Relaxed structures: amorphous Sb35Te54S11

A learned potential made each cell by melting and quenching, and DFT then relaxed it at 0 K.

A cell of the glass, with its volume free (S11Sb34Te53), relaxed in r2SCAN+rVV10:
98
Lattice="14.9085 0 0 0 14.9085 0 0 0 14.9085" pbc="T T T"
Sb 13.981 7.531 0.511
Sb 3.202 7.484 0.722
Sb 1.899 4.107 0.906
Sb 12.795 11.933 1.054
Sb 7.927 0.055 1.224
Te 4.884 10.987 1.387
Te 1.066 12.189 1.427
Te 6.211 2.345 1.499
Te 9.874 11.785 1.477
S 10.053 7.803 1.553
Sb 8.89 3.839 1.741
Te 0.575 1.711 1.754
Te 11.889 4.599 1.873
Sb 12.2 1.503 2.351
Te 0.802 6.18 2.5
S 6.338 13.722 2.661
Te 13.611 9.45 2.767
Te 3.53 9.255 3.053
Sb 6.192 7.164 3.182
Te 3.784 4.028 3.26
Sb 4.776 0.606 3.361
Te 9.46 1.285 3.392
Sb 10.838 9.166 3.436
Te 12.477 13.637 3.501
S 7.532 9.187 3.682
Te 0.507 13.542 3.782
Te 8.326 5.411 4.171
Te 13.159 2.985 4.563
Te 11.291 6.612 4.918
Te 3.556 12.941 4.892
Te 8.16 12.238 5.213
S 2.109 1.355 5.334
Sb 6.073 10.248 5.349
Sb 1.832 3.802 5.412
S 5.059 7.002 5.365
Te 14.026 6.862 5.512
Sb 0.526 11.201 5.576
Te 6.094 1.15 5.883
Sb 5.684 4.616 5.859
Te 12.605 10.882 5.91
Sb 13.971 0.83 6.168
Sb 3.631 0.009 6.926
Te 11.25 0.33 6.897
Sb 9.635 10.285 6.91
Te 3.431 4.597 7.619
Te 7.235 8.819 7.563
Te 2.298 9.119 7.57
Sb 7.998 13.964 7.599
Te 9.347 2.782 7.728
Sb 13.624 8.527 7.771
Te 0.78 12.96 7.837
Te 7.638 5.076 8.032
Te 10.88 7.584 8.035
Sb 12.829 4.422 8.065
Te 0.005 2.506 8.214
Sb 12.461 13.05 8.394
Te 5.647 12.991 8.785
Te 14.73 6.166 9.224
Sb 4.297 7.542 9.201
Te 9.725 12.049 9.179
Sb 2.396 11.164 9.473
S 13.095 10.767 9.899
Te 8.94 1.022 10.014
Te 3.757 1.995 10.135
Te 6.012 5.165 10.443
Sb 6.983 10.373 10.409
S 12.82 14.519 10.362
Te 11.57 4.125 10.562
Sb 1.722 0.047 10.652
Te 10.781 8.646 10.764
S 4.7 9.461 10.795
Sb 6.355 0.301 11.133
Te 2.416 6.622 11.172
Sb 0.178 10.105 11.156
Te 8.223 7.88 11.41
Sb 12.72 6.381 11.72
Sb 12.506 12.664 11.978
Te 3.555 13.303 12.125
Te 0.668 2.048 12.401
S 0.013 12.216 12.459
Sb 8.302 4.005 12.571
Te 8.533 13.874 12.597
S 6.415 2.264 12.852
Sb 3.789 2.66 12.914
Te 4.527 5.982 12.953
Te 6.86 11.645 13.048
Te 0.011 5.152 13.533
S 10.931 5.785 13.49
Te 12.288 9.734 13.728
Te 9.731 2.024 14.108
Sb 12.188 3.753 14.083
Te 3.927 0.094 14.329
Te 12.648 14.54 14.27
Te 1.258 9.11 14.397
Te 5.521 8.905 14.539
Sb 0.693 14.794 14.479
Te 7.318 5.634 14.64
Sb 9.613 9.498 14.711

A cell of the glass, with its volume free (S11Sb36Te55), relaxed in r2SCAN+rVV10:
102
Lattice="15.1233 0 0 0 15.1233 0 0 0 15.1233" pbc="T T T"
Sb 12.161 1.808 0.149
Te 0.141 11.108 0.367
Te 14.737 3.33 0.837
Sb 1.786 5.98 1.262
S 7.2 4.606 1.392
Te 4.332 7.361 1.617
Te 13.29 14.605 1.572
Te 12.449 6.949 1.731
Sb 9.47 6.239 1.84
Sb 2.307 12.312 1.801
S 7.415 12.65 2.128
Te 8.006 8.653 2.308
Te 10.841 11.178 2.293
Sb 0.625 0.615 2.44
S 7.882 1.113 2.392
Te 10.983 2.998 2.594
Te 0.485 8.435 2.573
Sb 9.352 14.143 2.613
Te 4.085 2.874 2.651
Sb 13.507 4.117 3.263
Sb 5.672 5.133 3.4
Te 2.464 10.089 3.632
Te 13.249 11.557 3.592
S 1.257 13.61 3.626
Sb 5.922 14.318 3.585
Sb 11.823 0.4 4.462
Te 9.812 5.474 4.595
Sb 13.048 8.541 4.827
Te 14.42 1.672 4.869
Te 7.421 3.157 5.007
S 7.993 14.171 4.977
Te 4.925 12.02 5.058
Te 4.979 1.655 5.321
Sb 7.701 11.283 5.287
Te 6.675 8.464 5.365
Te 1.749 3.99 5.572
Te 11.81 12.859 5.656
Te 3.737 5.966 5.919
Te 10.655 9.503 6.202
Te 1.759 7.968 6.337
Te 12.984 5.861 6.385
Sb 8.896 7.276 6.655
Te 10.824 1.853 6.78
S 14.271 9.459 6.788
Te 6.89 4.652 7.274
Te 2.44 0.23 7.555
Sb 0.394 5.569 7.619
Te 9.44 14.337 7.7
Te 1.592 11.819 7.945
Te 7.923 11.827 8.082
Sb 4.215 13.105 8.229
Te 6.382 0.615 8.423
Te 13.556 14.152 8.402
Sb 4.155 2.316 8.499
Sb 12.745 8.297 8.456
Te 5.047 9.83 8.642
Te 0.106 2.937 9.149
Sb 8.603 3.117 9.212
Sb 2.313 8.888 9.2
Sb 12.541 1.473 9.287
Te 10.898 4.895 9.695
Sb 6.199 7.331 9.749
S 12.862 10.609 9.676
Sb 0.865 13.869 9.823
Te 9.185 8.505 9.863
Te 3.414 6.178 10.04
Te 14.849 7.344 10.229
Sb 10.12 11.148 10.401
Te 10.494 14.575 10.359
Te 7.022 4.486 11.136
Te 3.77 13.263 11.113
Sb 6.132 15.05 11.375
Te 4.209 2.187 11.467
Sb 14.153 4.057 11.578
Te 7.699 12.304 11.584
Te 8.965 1.389 11.702
Sb 5.114 10.52 11.718
Sb 9.515 6.14 11.842
Sb 13.905 10.114 11.823
S 0.3 12.194 11.779
Sb 1.403 1.335 11.948
S 2.706 9.477 12.01
S 6.152 8.103 12.059
Te 13.348 1.34 12.291
Te 11.934 7.727 12.589
S 1.188 3.681 12.717
Sb 3.427 7.248 12.71
Te 11.586 11.677 13.016
Te 0.792 7.006 13.933
Sb 14.595 13.421 13.926
Te 10.302 4.264 14.072
Sb 12.813 5.606 14.306
Te 1.88 14.883 14.389
Sb 7.524 12.182 14.55
Te 5.847 14.612 14.497
Te 8.884 8.983 14.707
Te 5.137 10.697 14.677
Sb 5.737 5.734 14.839
Te 10 14.698 14.807
Sb 7.872 1.418 15.04
Te 3.655 3.833 14.97
Sb 11.642 9.575 15.062

A cell of the glass, with its volume free (S11Sb34Te53), relaxed in r2SCAN+rVV10:
98
Lattice="14.9274 0 0 0 14.9274 0 0 0 14.9274" pbc="T T T"
Te 10.921 12.464 0.06
Te 5.053 7.273 0.237
S 7.529 14.926 0.19
Sb 1.624 3.966 0.282
Sb 12.256 2.47 0.406
Sb 11.509 6.295 0.383
Te 8.968 8.285 0.468
Te 13.047 8.639 0.843
Te 3.229 13.69 0.787
Te 14.169 12.197 0.999
S 3.679 3.453 1.626
Sb 6.591 9.41 1.757
Te 10.84 14.688 1.794
Te 0.091 1.542 1.984
Sb 10.544 10.492 2.275
Sb 1.584 11.187 2.253
Te 1.975 7.326 2.445
Sb 6.161 1.647 2.61
S 8.454 2.458 2.632
Te 8.163 11.929 2.759
Te 11.776 4.957 2.988
Sb 13.323 14.261 3.128
Te 6.111 6.129 3.258
Sb 2.705 14.9 3.25
Te 5.619 13.939 3.634
Sb 3.267 4.681 3.713
Sb 0.001 9.043 3.737
Te 4.534 10.505 3.93
S 1.37 12.952 4.14
Te 12.355 11.507 4.256
Te 0.499 3.574 4.355
Te 9.44 8.477 4.655
Te 11.87 1.527 4.845
Sb 9.377 3.265 4.806
Sb 12.257 6.905 5.047
Te 4.891 2.532 5.084
Sb 3.926 7.985 5.15
Sb 7.022 10.632 5.407
Sb 9.786 14.567 5.508
Te 6.699 4.752 5.6
Sb 14.913 5.751 6.083
S 8.312 1.484 6.18
Te 1.458 9.13 6.261
Sb 10.557 10.54 6.453
Sb 2.597 12.146 6.505
Te 6.779 13.323 6.582
S 3.129 14.72 6.614
Te 14.137 14.902 6.935
Sb 8.359 6.907 7.132
Sb 1.282 2.032 7.232
Te 10.936 5.541 7.231
S 12.548 9.35 7.157
Te 5.651 8.796 7.308
Te 3.354 4.768 7.41
Te 0.114 12.481 7.878
Te 14.156 3.948 8.11
Te 10.793 13.799 8.074
S 5.725 1.899 8.404
Te 9.011 9.073 8.84
Sb 4.268 14.785 8.803
Te 8.275 12.906 8.997
Te 2.313 6.678 9.165
Sb 11.707 8.267 9.366
Te 9.346 3.097 9.537
Te 3.008 11.75 9.548
Te 7.344 5.19 9.633
Sb 4.699 3.613 9.843
Te 2.174 1.451 9.925
Te 5.567 11.04 10.406
Te 4.782 7.092 10.501
Te 1.055 9.498 10.51
Sb 7.592 0.885 10.686
Te 11.935 10.802 10.709
Te 12.905 1.874 11.016
Sb 0.826 5.055 11.202
Sb 11.144 4.042 11.69
Te 14.243 7.452 11.679
S 6.93 8.408 11.999
S 9.446 14.887 12.005
Te 1.318 13.184 12.105
Te 10.466 7.234 12.219
Te 5.35 13.988 12.187
Te 6.503 3.03 12.422
Sb 4.74 9.36 12.806
Te 10.21 9.963 12.806
Sb 14.912 10.864 12.851
Te 2.831 5.682 13.142
Te 12.754 0.452 13.348
Te 2.178 1.989 13.322
Sb 8.057 13.31 13.332
Sb 7.439 6.633 13.63
Te 13.55 4.641 13.876
Te 9.799 3.21 13.989
Sb 5.402 1.053 14.237
S 1.705 9.746 14.396
Sb 0.767 14.692 14.522
Sb 0.593 7.541 14.653
Te 5.798 11.222 14.707

A cell of the glass, with its volume free (S11Sb36Te55), relaxed in r2SCAN+rVV10:
102
Lattice="15.1598 0 0 0 15.1598 0 0 0 15.1598" pbc="T T T"
Sb 3.912 7.751 0.023
Sb 4.775 0.819 0.12
Sb 12.329 4.736 0.11
Sb 8.349 2.842 0.576
Te 6.662 9.898 0.594
Te 12.771 8.981 0.978
Te 0.876 14.685 1.029
Te 1.403 6.995 1.053
S 2.95 11.145 1.108
Sb 11.917 0.406 1.188
Te 3.563 3.572 1.457
Te 7.419 5.84 1.545
Te 8.628 11.746 1.588
Sb 5.051 12.27 1.673
Te 11.283 6.837 1.838
Te 6.66 1.293 2.255
Te 14.667 3.939 2.543
Te 3.352 14.838 2.456
Te 10.245 3.163 2.807
Sb 6.054 8.209 2.957
Te 10.509 13.926 3.043
Sb 12.848 11.461 3.239
Te 2.815 6.133 3.315
Te 0.225 10.159 3.304
Sb 8.738 9.044 3.833
Sb 13.749 6.129 4.032
Sb 7.651 4.79 4.232
Te 4.232 10.269 4.193
Te 14.236 13.757 4.276
Sb 9.141 1.061 4.535
Sb 13.396 2.055 4.519
Sb 1.531 12.258 4.734
Te 6.505 13.756 5.057
Te 9.557 6.661 5.248
S 4.424 1.836 5.443
Te 5.6 6.346 5.575
Te 2.177 7.671 5.638
Sb 2.377 3.241 5.717
Te 12.27 4.354 5.711
Te 11.903 10.369 5.8
Te 0.397 1.261 6.24
Sb 14.502 9.088 6.161
Te 0.247 5.743 6.386
Te 7.951 10.094 6.403
Sb 11.653 13.484 6.397
Te 11.239 1.259 6.482
Sb 5.451 11.54 6.451
Te 7.654 2.638 6.861
Sb 5.376 0.34 7.165
Te 1.038 11.075 7.257
S 3.344 13.929 7.36
Sb 7.337 7.41 7.565
Te 2.467 4.079 8.438
Te 13.683 13.332 8.403
Te 9.52 13.514 8.371
Te 5.136 8.704 8.944
Te 13.449 8.584 8.981
S 6.515 4.962 9.205
Te 8.985 2.183 9.289
Sb 2.218 15.065 9.286
Sb 12.699 0.612 9.46
Te 4.028 2.095 9.535
Te 10.383 6.019 9.613
Te 9.782 9.575 9.643
Te 6.611 12.275 9.604
Te 0.427 7.085 9.927
Te 12.335 4.08 10.043
Sb 3.84 11.926 10.139
Sb 4.742 6.32 10.414
Sb 11.114 12.316 10.392
S 14.687 1.44 10.625
Te 7.364 0.614 10.941
Sb 8.153 4.671 11.046
S 3.723 14.198 11.074
Te 0.394 12.736 11.3
Sb 14.619 4.973 11.533
Sb 7.727 10.247 11.51
S 11.767 14.728 11.555
Sb 11.479 8.3 11.697
Sb 14.895 10.159 12.163
Te 6.651 6.888 12.429
S 12.469 10.528 12.536
Te 9.13 12.528 12.532
Te 2.875 8.118 12.566
Sb 10.905 2.351 12.691
Te 2.777 4.639 12.666
Te 4.208 10.69 12.729
Sb 14.125 15.127 12.696
Te 6.483 2.432 12.958
Te 13.716 6.71 13.645
Te 9.444 8.558 13.741
S 13.075 2.232 13.811
S 10.259 4.499 13.82
Te 1.649 1.057 13.952
Sb 2.142 12.276 14.214
Te 5.609 13.437 14.212
S 0.353 10.577 14.504
Te 9.645 0.47 14.628
Sb 5.061 5.098 14.558
Sb 10.757 10.959 14.763
Sb 1.295 3.886 14.96
Te 13.067 13.317 15.099

A cell of the glass, with its volume free (S11Sb34Te53), relaxed in r2SCAN+rVV10:
98
Lattice="14.8616 0 0 0 14.8616 0 0 0 14.8616" pbc="T T T"
Sb 12.292 3.156 0
Te 6.371 1.521 0.068
Sb 11.966 10.563 0.105
Sb 10.43 14.371 0.139
Te 8.629 4.924 0.461
Te 0.684 10.761 0.517
Te 2.644 14.04 0.477
Sb 0.331 7.643 0.81
Te 6.728 12.412 0.87
Te 0.223 4.675 1.304
Sb 6.233 5.955 1.637
S 10.176 11.252 1.733
Sb 3.208 11.569 1.666
S 11.903 1.755 2.041
Te 6.864 8.669 2.031
Te 7.709 14.778 1.96
Te 2.844 7.715 2.22
Sb 10.04 8.197 2.403
S 3.83 3.721 2.565
Te 10.351 5.332 2.644
Te 13.344 13.193 2.735
Te 12.841 8.972 2.883
Te 0.932 1.176 3.171
S 7.245 3.155 3.313
Sb 13.537 2.851 3.512
Sb 2.387 5.333 3.73
Te 4.456 0.262 3.845
Sb 11.504 11.383 3.902
Te 2.263 12.239 4.435
Sb 5.087 2.97 4.623
Sb 0.888 9.672 4.657
Sb 7.142 7.979 4.849
S 9.502 8.811 4.794
Te 9.906 14.03 4.779
Sb 9.05 2.677 4.901
Te 7.688 12.247 4.928
Sb 14.754 14.112 4.944
Te 13.126 6.119 4.952
S 4.361 6.027 5.178
Te 5.405 10.179 5.372
Te 12.559 1.691 5.936
Sb 5.721 14.029 6.083
Te 2.186 3.029 6.317
Te 8.934 5.006 6.524
S 2.244 8.67 6.457
Te 13.762 10.58 6.48
Te 7.197 1.516 6.811
Sb 12.319 8.085 6.916
Te 13.457 4.171 7.13
Te 11.136 13.41 7.291
Sb 3.183 5.575 7.353
Te 3.335 1.026 7.954
Te 2.56 12.094 8.219
S 5.254 4.583 8.259
Te 7.372 8.101 8.282
Sb 5.184 9.971 8.437
Sb 1.151 9.477 8.527
Te 10.703 10.723 8.611
Te 14.245 6.939 8.705
Sb 10.628 4.627 8.829
Te 7.322 12.312 8.792
S 10.77 2.13 8.965
Sb 8.93 0.033 9.058
Te 13.773 13.919 9.112
Te 14.774 2.154 9.441
Sb 6.051 6.291 10.021
Te 3.328 8.155 9.999
Sb 5.153 13.719 10.011
Sb 4.051 2.728 10.169
Te 10.521 8.002 10.155
Te 1.549 4.345 10.286
Te 1.175 13.034 10.437
Te 8.215 4.446 10.625
Te 6.794 0.955 10.96
Sb 12.059 12.041 10.99
Sb 12.376 1.862 11.088
S 10.289 14.134 11.072
Te 5.932 11.267 11.389
Sb 13.093 7.789 11.463
S 13.84 10.149 11.457
Te 12.245 4.612 11.765
Te 2.891 0.837 12.104
Sb 9.543 6.343 12.563
Sb 1.801 10.226 12.74
Te 7.212 8.058 12.764
Te 9.951 10.761 12.823
Te 5.323 4.183 12.869
Sb 8.709 13.323 12.89
Te 1.365 7.434 12.958
Te 0.916 4.177 13.377
Te 14.291 1.402 13.627
Te 10.106 1.917 13.562
Te 13.021 13.62 13.673
Te 4.478 10.347 13.811
Sb 5.114 13.979 13.915
Sb 4.997 6.804 14.021
Sb 3.268 2.7 14.237
Te 11.759 7.742 14.309

A cell of the glass, with its volume free (S11Sb36Te55), relaxed in r2SCAN+rVV10:
102
Lattice="15.15 0 0 0 15.15 0 0 0 15.15" pbc="T T T"
S 12.865 10.233 0.041
Sb 1.369 3.97 0.077
Sb 9.771 12.747 0.3
S 9.871 6.644 0.363
S 5.873 7.131 0.382
Sb 13.695 0.6 0.465
S 11.514 3.142 0.671
Te 7.552 3.594 0.753
Te 8.445 0.075 0.958
Te 4.428 12.456 1.065
Sb 2.886 14.841 1.497
Te 2.524 6.033 1.65
Te 1.187 9.821 1.674
Sb 14.111 11.602 1.707
Te 8.223 10.916 1.835
Sb 9.967 4.653 1.945
Te 0.493 2.432 2.368
Sb 10.486 8.607 2.373
Sb 4.269 4.044 2.739
Te 12.446 14.515 2.667
Te 5.16 0.811 3.057
Te 4.98 9.054 3.124
Sb 6.761 13.433 3.106
Te 12.399 6.522 3.328
Sb 9.876 1.076 3.359
Te 8.275 7.145 3.416
Sb 3.289 11.289 3.54
Te 1.464 14.033 3.856
Sb 0.094 8.552 4.167
Te 2.243 2.996 4.517
S 13.521 10.243 4.506
Te 7.908 2.942 4.629
Te 5.593 5.374 4.835
Sb 3.641 7.4 5.011
Te 8.908 14.112 4.979
Sb 13.808 0.839 5.057
Te 10.5 9.525 5.301
Te 5.205 12.56 5.44
Sb 3.625 15.139 5.38
Te 11.85 2.855 5.502
Sb 10.567 6.667 5.518
Sb 7.617 9.28 5.737
Sb 14.829 11.968 5.972
Te 15.075 5.891 6.069
Te 1.791 9.908 6.053
Te 12.34 13.889 6.216
Te 7.04 1.233 6.663
Te 4.96 8.477 7.252
Te 4.786 2.625 7.619
Te 15.063 1.761 7.74
S 2.818 5.215 7.741
Te 7.828 7.31 7.79
Te 12.497 7.268 7.81
Te 8.063 11.584 7.831
Sb 10.577 1.502 7.889
Te 1.668 13.889 7.906
Sb 13.493 4.525 7.963
Te 10.838 11.123 8.128
S 10.136 3.932 8.184
S 14.016 11.102 8.159
Sb 1.335 7.033 8.505
Te 3.292 11.774 8.808
Sb 4.931 5.296 9.027
Sb 13.866 13.504 8.997
S 6.389 14.253 9.311
Te 10.198 7.377 9.438
Te 12.959 1.465 9.599
Te 6.776 10.425 9.988
Sb 1.888 2.926 10.233
Te 11.183 13.025 10.169
Sb 9.122 4.052 10.408
Te 15.1 5.325 10.381
Te 3.559 8 10.401
S 3.389 0.542 10.629
Sb 5.897 1.232 10.588
Te 9.243 1.248 10.735
Sb 1.333 10.6 10.725
Sb 5.247 12.73 10.816
Te 4.18 4.119 11.49
Te 13.332 9.156 11.488
Te 15.137 12.994 11.533
Te 11.415 4.206 12.152
Te 7.89 6.749 12.258
Te 0.43 1.888 12.402
Te 9.692 10.289 12.5
Sb 12.282 11.585 12.547
Te 2.375 7.225 12.821
Te 8.293 12.692 13.037
Sb 2.903 0.327 13.055
Te 2.588 11.345 13.138
Te 6.071 0.184 13.237
S 5.794 9.886 13.254
Sb 11.202 6.811 13.377
Te 11.901 0.032 13.485
Sb 6.174 5.259 13.987
Sb 14.745 8.861 14.006
Sb 10.038 2.134 14.08
Sb 7.609 8.653 14.423
Sb 3.817 9.108 14.469
Te 3.803 2.536 14.681
Te 13.727 6.307 14.665
Te 0.273 13.531 15.135
